Relaxed structures from a DFT study of the aqueous oxidation of the Si-H bond of SiH2(SiH3)-H (a cluster model of silicon) by HO2⁻; 3 further explicit waters, multistep oxidation

They can include metastable forms and fragments. Learned potentials proposed many of the starting structures.

The reactants' complex (13 H, 5 O and 2 Si atoms, charge -1, singlet), relaxed in B3LYP-D4 in a continuum of water:
20
pbc="F F F"
Si 1.315 1.157 -1.73
Si -0.863 1.894 -1.319
H -1.307 2.844 -2.388
O 0.134 0.249 0.664
O 0.462 1.113 1.794
O 1.728 -1.792 0.877
O -0.581 -3.332 1.334
O -2.062 -0.944 1.312
H 1.818 1.704 -3.031
H 2.271 1.625 -0.696
H 1.386 -0.321 -1.862
H -1.851 0.786 -1.336
H -0.974 2.665 -0.05
H 0.046 1.956 1.542
H 2.142 -1.914 0.01
H 1.147 -0.963 0.777
H -1.203 -2.569 1.326
H 0.288 -2.905 1.159
H -2.676 -0.821 0.574
H -1.218 -0.431 1.043

The products' complex (13 H, 5 O and 2 Si atoms, charge -1, singlet), relaxed in B3LYP-D4 in a continuum of water:
20
pbc="F F F"
Si 1.073 2.505 -1.671
Si -0.486 1.892 -0.006
H 0.465 -0.518 3.109
O -0.454 0.307 0.294
O -0.28 -0.895 2.619
O 0.534 -3.134 1.103
O -2.463 -1.336 -0.304
O 1.155 -1.33 -0.98
H 0.815 1.796 -2.957
H 1.029 3.968 -1.959
H 2.471 2.179 -1.266
H -1.829 2.368 -0.472
H -0.178 2.718 1.207
H -0.331 -0.362 1.765
H 0.248 -2.432 1.729
H 0.79 -2.62 0.305
H -1.721 -0.7 -0.087
H -2.107 -2.205 -0.069
H 0.542 -0.667 -0.533
H 0.728 -1.534 -1.825

An intermediate (13 H, 5 O and 2 Si atoms, charge -1, singlet), relaxed in B3LYP-D4 in a continuum of water:
20
pbc="F F F"
Si 0.918 2.622 -0.762
Si -0.747 1.098 -1.411
H -1.846 0.747 -0.453
O 1.398 -0.791 -0.965
O 0.116 -0.398 -0.409
O -0.484 -2.518 2.718
O 0.572 0.047 2.202
O -1.182 -2.706 -0.013
H 2.061 2.092 0.035
H 0.304 3.714 0.053
H 1.505 3.295 -1.96
H -1.552 2.201 -2.153
H -0.486 0.277 -2.637
H 1.528 0.145 2.325
H -0.783 -2.683 1.796
H 1.166 -1.059 -1.873
H -0.073 -1.627 2.657
H 0.449 -0.077 1.22
H -0.741 -1.831 -0.208
H -2.126 -2.548 -0.163
